Relaxed surfaces of VB (Pnma)

Miller indices refer to the conventional cell with roughly a = 5.8 Å, b = 3.0 Å, c = 4.2 Å. A slab's termination, or an adsorbate's site, needn't be the most stable one. Unless it was free, the lattice is the bulk crystal's, which may come from another functional.

A (210) slab (24 B and 24 V atoms), relaxed in r2SCAN:
48
Lattice="4.2942 0 0 0 8.1922 0 0 0 25.5308" pbc="T T F"
B 3.773 1.544 7.322
B 2.668 5.641 7.322
V 3.798 3.721 7.52
V 2.643 7.817 7.52
B 0.443 0.192 7.891
V 1.63 2.077 7.909
B 1.704 4.289 7.891
V 0.517 6.173 7.909
B 2.604 3.485 9.323
B 3.838 7.581 9.323
V 3.798 1.604 9.515
V 2.643 5.7 9.515
V 0.516 4.02 9.869
V 1.631 8.116 9.869
B 1.696 2.147 10.074
B 0.452 6.243 10.074
B 2.613 1.332 11.372
B 3.828 5.429 11.372
V 2.666 3.551 11.556
V 3.775 7.648 11.556
V 0.513 1.881 11.934
V 1.634 5.977 11.934
B 0.464 4.092 12.112
B 1.683 8.189 12.112
B 3.831 3.286 13.419
B 2.611 7.382 13.419
V 2.66 1.401 13.597
V 3.781 5.497 13.597
V 1.628 3.827 13.974
V 0.519 7.923 13.974
B 0.466 1.95 14.158
B 1.681 6.046 14.158
B 3.843 1.135 15.457
B 2.599 5.231 15.457
V 3.778 3.358 15.662
V 2.663 7.455 15.662
V 1.651 1.678 16.016
V 0.496 5.774 16.016
B 1.691 3.893 16.208
B 0.456 7.99 16.208
V 3.777 1.205 17.622
B 2.59 3.09 17.64
V 2.664 5.301 17.622
B 3.851 7.186 17.64
V 0.496 3.658 18.011
V 1.651 7.754 18.011
B 1.626 1.738 18.209
B 0.521 5.834 18.209

A (211) slab (24 B and 24 V atoms), relaxed in r2SCAN:
48
Lattice="5.2197 0 0 -1.8457 7.4652 0 0 0 24.8451" pbc="T T F"
V 0.059 0.124 7.404
B 0.821 2.196 7.458
B -0.115 6.235 7.725
V 2.568 3.45 7.826
V 2.51 0.814 7.935
B 3.584 5.47 7.946
B 4.395 2.054 8.053
V 0.027 4.104 8.381
V 1.69 6.023 9.058
B 4.305 0.633 9.242
B 3.429 4.645 9.516
V 0.893 1.87 9.618
V -0.951 6.705 9.728
B 1.808 3.909 9.788
B 2.723 0.449 10.052
V 3.518 2.526 10.16
V 0.009 4.421 10.974
B 0.801 6.484 11.104
B 1.728 3.046 11.362
V 4.454 0.259 11.451
V 2.609 5.079 11.545
B 0.12 2.303 11.643
B -0.801 6.325 11.893
V 1.842 0.933 12.029
V 3.537 2.821 12.816
B -0.886 4.894 12.952
B 0.039 1.451 13.202
V 0.924 6.14 13.3
V 0.925 3.494 13.394
B 3.651 0.708 13.483
B 2.732 4.734 13.741
V 3.524 6.798 13.871
V 1.86 1.227 14.685
B 2.656 3.304 14.793
V -0.736 4.513 15.117
B 1.725 7.309 15.057
V 4.485 1.884 15.227
B 0.104 6.574 15.329
B 1.073 3.12 15.603
V 1.842 5.196 15.787
V -1.714 7.115 16.464
B 0.984 1.7 16.792
V 2.869 2.94 16.91
B -0.052 5.748 16.899
V 2.811 0.304 17.019
B 3.648 4.984 17.12
B 4.557 1.558 17.388
V 0.1 3.629 17.441

A (102) slab (24 B and 24 V atoms), relaxed in r2SCAN:
48
Lattice="2.9675 0 0 0 12.0829 0 0 0 25.5974" pbc="T T F"
B 0.742 0.69 7.468
B 0.742 3.791 7.455
V 0.742 5.969 7.733
V 0.742 9.173 7.709
V 2.226 2.176 7.932
B 2.226 4.424 7.861
V 2.226 11.317 7.942
B 2.226 7.587 8.262
B 0.742 7.545 9.263
B 0.742 10.634 9.439
V 0.742 3.811 9.628
V 0.742 0.784 9.675
V 2.226 6.009 9.902
V 2.226 9.053 9.922
B 2.226 11.306 10.173
B 2.226 2.315 10.268
B 0.742 2.292 11.295
B 0.742 5.342 11.414
V 0.742 7.596 11.624
V 0.742 10.64 11.678
V 2.226 0.744 11.947
V 2.226 3.782 11.976
B 2.226 6.034 12.145
B 2.226 9.109 12.293
B 0.742 9.078 13.304
B 0.742 0.07 13.452
V 0.742 2.322 13.622
V 0.742 5.361 13.65
V 2.226 7.548 13.92
V 2.226 10.591 13.974
B 2.226 0.762 14.183
B 2.226 3.812 14.302
B 0.742 3.789 15.329
B 0.742 6.881 15.425
V 0.742 0.096 15.695
V 0.742 9.134 15.675
V 2.226 5.32 15.923
V 2.226 2.293 15.97
B 2.226 7.554 16.159
B 2.226 10.643 16.334
B 0.742 10.6 17.335
B 0.742 1.68 17.736
V 0.742 3.928 17.666
V 0.742 6.87 17.655
V 2.226 0.135 17.865
V 2.226 9.014 17.888
B 2.226 2.313 18.143
B 2.226 5.415 18.129

A (111) slab (20 B and 20 V atoms), relaxed in r2SCAN:
40
Lattice="5.2197 0 0 1.687 6.1522 0 0 0 25.2809" pbc="T T F"
B 5.397 3.82 7.411
B 2.679 0.664 7.805
V 4.431 1.963 7.788
V 1.856 2.712 8.125
V 3.623 4.739 8.273
B 1.044 0.66 8.416
V 6.098 5.526 8.577
B 5.289 3.546 9.104
B 3.648 2.942 9.537
V 2.748 0.95 9.971
B 2.643 5.795 9.968
V 5.372 1.722 10.295
V 1.852 3.785 10.498
V 4.451 4.585 10.843
B 6.26 5.872 10.775
B 3.574 2.588 11.287
B 1.963 1.965 11.768
B 6.181 4.831 12.24
V 2.76 6.12 12.195
V 3.69 0.767 12.54
V 5.38 2.819 12.741
B 4.576 4.907 13.041
V 2.777 3.618 13.086
B 1.887 1.621 13.512
B 0.276 0.998 13.994
V 6.306 5.153 14.438
B 4.497 3.866 14.505
V 3.685 5.953 14.783
V 3.698 1.864 14.985
V 1.102 2.636 15.31
B 2.894 3.943 15.313
B 0.202 0.643 15.744
B 3.781 0.04 16.176
V 4.659 4.212 16.703
B 2.806 2.926 16.865
V 1.914 4.999 17.007
V 1.994 0.874 17.156
V 4.639 1.622 17.493
B 1.171 2.922 17.476
B 5.36 5.918 17.87

A (112) slab (28 B and 28 V atoms), relaxed in r2SCAN:
56
Lattice="6.3793 0 0 -2.7608 6.7854 0 0 0 25.1418" pbc="T T F"
V 0.493 0.49 7.341
V 1.7 5.627 7.433
B -0.017 4.24 7.521
B 4.818 0.969 7.617
B 3.776 2.408 7.64
B -0.511 5.867 7.702
V 1.663 2.945 7.948
V 4.132 4.564 7.92
V 3.088 0.801 8.908
V -0.783 2.555 8.864
B -1.475 6.238 9.134
B 0.938 1.215 9.329
B 3.44 2.981 9.286
B 2.41 4.459 9.262
V 2.756 6.625 9.524
V 0.259 4.931 9.582
V 1.712 2.849 10.64
V 4.208 4.572 10.608
B -0.095 1.502 10.774
B 2.063 5.028 10.929
B 1.026 6.501 10.914
B -0.441 3.24 11.01
V 1.631 0.173 11.206
V 4.141 1.883 11.176
V 0.334 4.884 12.303
V 2.84 6.61 12.274
B 4.912 3.526 12.453
B 3.44 0.274 12.572
B 2.417 1.743 12.57
B -1.816 5.276 12.689
V 2.762 3.919 12.839
V 0.256 2.192 12.867
V 4.225 1.844 13.936
V 1.716 0.134 13.966
B 3.537 5.563 14.132
B 2.07 2.301 14.228
B 1.033 3.774 14.212
B 5.952 0.515 14.368
V -1.112 4.23 14.533
V 1.384 5.953 14.502
V 0.339 2.177 15.618
V 2.836 3.871 15.56
B 4.919 0.802 15.813
B 0.686 4.343 15.88
B -0.344 5.821 15.856
B 4.57 2.564 16.007
V 2.769 1.216 16.234
V -2.501 6.247 16.278
V -1.037 4.238 17.222
V 1.433 5.857 17.194
B 3.606 2.935 17.44
B 1.038 1.048 17.525
B -0.68 6.394 17.502
B 3.113 4.562 17.621
V 1.396 3.175 17.709
V 5.364 1.527 17.801

A (101) slab (12 B and 12 V atoms), relaxed in r2SCAN with the first 8 atoms held:
24
Lattice="2.9675 0 0 0 7.0943 0 0 0 23.9941" pbc="T T F"
V 0.742 2.135 10.698
B 2.226 3.772 10.921
B 0.742 7.012 11.155
B 2.226 0.786 11.659
B 0.742 4.026 11.893
V 2.226 5.663 12.116
V 2.226 2.739 12.936
V 0.742 0.563 13.296
V 0.742 6.605 7.381
B 2.226 1.042 7.586
B 0.742 4.457 7.842
B 2.226 5.189 8.11
B 0.742 1.437 8.326
V 2.226 3.053 8.669
V 2.226 0.096 9.56
V 0.742 5.074 9.895
V 0.742 4.741 14.117
B 2.226 6.365 14.372
B 0.742 2.517 14.565
B 2.226 3.374 15.055
B 0.742 6.608 15.332
V 2.226 1.207 15.477
V 2.226 5.211 16.316
V 0.742 3.314 16.618

A (213) slab (36 B and 36 V atoms), relaxed in r2SCAN:
72
Lattice="7.6899 0 0 -1.8567 7.9791 0 0 0 24.563" pbc="T T F"
V 5.491 1.623 7.436
B 4.944 3.722 7.488
V 2.859 3.067 7.656
B 0.896 4.023 7.671
B 2.123 5.156 7.67
V 0.081 6.005 7.734
B 5.734 5.272 7.786
V 5.142 7.35 7.961
V 2.503 7.143 8.454
B 3.753 1.3 8.631
B 7.351 1.453 8.636
B 0.983 2.618 8.627
V 1.669 0.506 8.741
V 6.667 3.616 8.781
B 4.579 2.845 8.99
V 3.949 4.988 9
V 1.379 4.653 9.69
B 0.765 6.786 9.764
B 7.549 0.172 9.937
V -1.314 6.039 9.894
B 4.317 6.995 9.923
V 5.517 1.143 9.972
B 3.43 0.378 10.107
V 2.809 2.519 10.253
V 0.221 2.189 10.763
B -0.385 4.317 10.945
V 5.224 3.568 11.065
B 3.189 4.528 11.108
B 4.553 5.675 11.105
V 2.509 6.647 11.15
B 0.427 5.893 11.295
V 1.661 0.041 11.408
V 4.923 7.692 11.968
B 6.161 1.857 12.12
V 4.08 1.095 12.233
B 2.03 2.054 12.27
B 3.415 3.209 12.293
V 1.365 4.168 12.33
B -0.716 3.407 12.443
V 6.355 5.55 12.595
V 3.783 5.222 13.155
B 3.161 7.35 13.268
V 1.079 6.596 13.413
B 2.256 0.735 13.455
V 0.221 1.695 13.498
B -0.965 7.568 13.458
B 5.83 0.947 13.618
V 5.224 3.074 13.8
V 2.636 2.744 14.31
B 2.014 4.886 14.456
V -0.073 4.12 14.591
B 5.586 5.092 14.626
B -0.729 6.248 14.64
V 4.903 7.204 14.669
B 2.823 6.456 14.799
V 4.065 0.611 14.873
V 1.496 0.276 15.563
B 0.866 2.419 15.573
V 6.467 1.648 15.782
V 3.776 4.757 15.822
B 4.461 2.646 15.936
B 5.784 3.81 15.927
B 1.692 3.963 15.932
V 1.085 6.099 16.109
V 6.136 5.893 16.602
V 3.507 7.238 16.829
B 5.544 7.97 16.777
B 3.321 0.108 16.893
B 4.549 1.24 16.892
V 2.586 2.196 16.907
B 0.501 1.541 17.075
V -0.046 3.641 17.127

A (203) slab (36 B and 36 V atoms), relaxed in r2SCAN with the first 28 atoms held:
72
Lattice="2.9675 0 0 0 18.9938 0 0 0 25.8069" pbc="T T F"
B 2.226 6.784 10.817
V 2.226 4.52 10.867
V 2.226 1.497 11.148
V 0.742 18.285 11.11
B 0.742 12.998 11.441
V 0.742 15.262 11.391
B 0.742 9.929 11.63
B 2.226 16.832 11.905
V 2.226 11.498 12.143
B 2.226 13.762 12.094
V 0.742 6.27 12.387
V 2.226 8.475 12.424
B 0.742 0.983 12.718
V 0.742 3.247 12.668
B 0.742 16.907 12.906
B 2.226 4.817 13.181
B 2.226 1.747 13.37
V 2.226 18.477 13.42
V 0.742 13.248 13.664
V 2.226 15.454 13.701
V 0.742 10.225 13.944
B 0.742 7.962 13.994
B 0.742 4.892 14.183
B 2.226 11.795 14.458
B 2.226 8.725 14.647
V 2.226 6.462 14.697
V 0.742 1.233 14.94
V 2.226 3.438 14.978
V 0.742 16.451 7.343
V 2.226 18.387 7.387
B 0.742 11.033 7.66
V 0.742 13.238 7.704
B 0.742 7.947 7.983
B 2.226 11.712 7.992
B 2.226 14.896 8.053
V 2.226 9.477 8.294
V 0.742 4.4 8.61
V 2.226 6.543 8.604
V 0.742 1.255 8.884
B 0.742 18.038 8.909
B 0.742 14.969 9.051
B 2.226 2.902 9.346
B 2.226 18.791 9.549
V 2.226 16.523 9.58
V 0.742 11.283 9.817
V 2.226 13.501 9.861
B 0.742 6.026 10.168
V 0.742 8.277 10.166
B 0.742 2.956 10.336
B 2.226 9.86 10.6
B 0.742 14.944 15.263
V 0.742 17.206 15.26
B 0.742 11.865 15.486
B 2.226 18.773 15.751
V 2.226 13.448 15.925
B 2.226 15.694 15.921
V 0.742 8.278 16.187
V 2.226 10.429 16.268
V 0.742 5.199 16.536
B 0.742 2.988 16.726
B 0.742 18.839 16.748
V 2.226 1.485 17.117
B 2.226 3.656 17.119
B 2.226 6.737 17.161
V 0.742 15.177 17.483
V 2.226 17.326 17.482
V 0.742 12.256 17.795
B 0.742 7.011 17.962
B 0.742 10.026 18.066
B 2.226 13.787 18.108
V 2.226 8.481 18.436
B 2.226 10.713 18.407

A (301) slab (24 B and 24 V atoms), relaxed in r2SCAN:
48
Lattice="2.9675 0 0 0 14.0658 0 0 0 23.9058" pbc="T T F"
B 2.226 13.412 7.359
V 2.226 1.675 7.505
V 0.742 3.768 7.536
B 0.742 6.319 7.734
B 2.226 7.179 7.729
B 0.742 0.055 7.769
V 2.226 9.474 7.899
V 0.742 11.901 7.923
B 2.226 3.28 9.027
V 2.226 5.487 9.064
V 0.742 7.879 9.184
B 0.742 10.177 9.337
B 2.226 11.146 9.345
V 0.742 1.722 9.596
V 2.226 13.489 9.572
B 0.742 3.951 9.74
B 2.226 7.213 10.736
V 2.226 9.451 10.855
V 0.742 11.766 10.901
B 0.742 0.029 11.084
B 2.226 1.033 11.106
V 2.226 3.364 11.277
V 0.742 5.675 11.321
B 0.742 7.916 11.457
B 2.226 11.147 12.449
V 0.742 1.633 12.628
V 2.226 13.388 12.585
B 0.742 3.965 12.8
B 2.226 4.968 12.822
V 2.226 7.297 13.005
V 0.742 9.612 13.051
B 0.742 11.85 13.17
B 2.226 1.046 14.165
V 2.226 3.275 14.31
V 0.742 5.574 14.334
B 0.742 7.917 14.561
B 2.226 8.886 14.569
V 2.226 11.184 14.722
V 0.742 13.576 14.842
B 0.742 1.717 14.879
V 2.226 7.162 15.983
V 0.742 9.589 16.007
B 2.226 4.942 16.137
B 0.742 11.884 16.177
B 2.226 12.744 16.172
V 2.226 1.23 16.37
V 0.742 3.322 16.4
B 0.742 5.651 16.547

A (201) slab (20 B and 20 V atoms), relaxed in r2SCAN with the first 14 atoms held:
40
Lattice="2.9675 0 0 0 10.2785 0 0 0 25.8016" pbc="T T F"
V 0.742 0.38 10.831
V 2.226 4.179 10.994
B 0.742 2.561 11.328
V 0.742 6.453 11.444
B 0.742 8.719 11.998
B 2.226 9.706 12.185
V 2.226 1.694 12.74
B 2.226 5.586 12.856
V 0.742 3.968 13.19
V 2.226 7.767 13.353
B 0.742 6.149 13.688
V 0.742 10.041 13.803
B 0.742 2.029 14.358
B 2.226 3.016 14.545
B 0.742 1.672 7.446
B 2.226 2.437 7.563
V 2.226 4.706 8.095
B 2.226 8.621 8.188
V 0.742 7.052 8.517
V 2.226 0.57 8.617
B 0.742 9.214 8.721
V 0.742 2.93 9.113
B 0.742 5.145 9.63
B 2.226 6.102 9.809
V 2.226 8.375 10.404
B 2.226 1.994 10.501
V 2.226 5.292 15.114
B 2.226 9.177 15.211
V 0.742 7.57 15.539
V 2.226 1.087 15.746
B 0.742 9.731 16.041
V 0.742 3.371 16.138
B 0.742 5.662 16.748
B 2.226 6.618 16.927
V 2.226 8.88 17.422
V 0.742 0.812 17.847
B 2.226 2.446 17.785
V 2.226 4.659 18.015
B 0.742 3.061 18.321
V 0.742 7.125 18.425

A (101) slab (24 B and 24 V atoms), relaxed in r2SCAN with the first 18 atoms held:
48
Lattice="2.9675 0 0 0 14.1886 0 0 0 24.8144" pbc="T T F"
V 2.226 2.739 10.698
V 2.226 9.834 10.698
V 0.742 0.563 11.058
V 0.742 7.658 11.058
V 0.742 4.734 11.878
V 0.742 11.829 11.878
B 2.226 6.371 12.101
B 2.226 13.465 12.101
B 0.742 2.517 12.335
B 0.742 9.611 12.335
B 2.226 3.385 12.84
B 2.226 10.48 12.84
B 0.742 6.625 13.073
B 0.742 13.719 13.073
V 2.226 1.168 13.296
V 2.226 8.262 13.296
V 2.226 5.339 14.116
V 2.226 12.433 14.116
V 2.226 14.182 7.379
V 0.742 12.279 7.678
V 0.742 5.208 7.831
V 0.742 2.093 8.501
V 0.742 9.214 8.592
B 2.226 3.774 8.659
B 2.226 10.884 8.67
B 0.742 7.041 8.923
B 0.742 14.116 8.939
B 2.226 7.843 9.336
B 2.226 0.787 9.43
B 0.742 4.014 9.644
B 0.742 11.134 9.635
V 2.226 5.635 9.881
V 2.226 12.754 9.875
V 0.742 10.297 14.441
V 0.742 3.178 14.482
V 0.742 0.275 15.304
V 0.742 7.343 15.329
B 2.226 1.891 15.528
B 2.226 8.956 15.671
B 0.742 12.262 15.826
B 0.742 5.204 15.915
B 2.226 5.931 16.188
B 2.226 13.055 16.241
B 0.742 9.354 16.409
B 0.742 2.141 16.516
V 2.226 3.801 16.58
V 2.226 10.884 16.624
V 2.226 0.686 17.35

A (010) slab (16 B and 16 V atoms), relaxed in r2SCAN:
32
Lattice="4.2942 0 0 0 5.6471 0 0 0 24.9461" pbc="T T F"
V 2.624 1.841 7.344
B 0.377 2.641 7.33
V 3.817 4.664 7.344
B 1.77 5.464 7.33
V 0.501 0.975 8.719
V 1.646 3.799 8.719
B 2.633 0.21 8.78
B 3.808 3.033 8.78
B 0.461 2.633 10.248
B 1.686 5.457 10.248
V 2.662 1.845 10.253
V 3.779 4.669 10.253
B 2.609 0.191 11.736
V 0.513 0.975 11.723
B 3.832 3.015 11.736
V 1.634 3.799 11.723
V 2.66 1.848 13.223
B 0.462 2.632 13.21
V 3.781 4.672 13.223
B 1.685 5.456 13.21
B 2.608 0.19 14.698
V 0.515 0.978 14.693
B 3.834 3.014 14.698
V 1.632 3.802 14.693
V 2.648 1.848 16.227
B 0.486 2.614 16.167
V 3.793 4.672 16.227
B 1.661 5.437 16.167
B 2.525 0.183 17.616
V 0.477 0.983 17.602
B 3.917 3.006 17.616
V 1.67 3.806 17.602
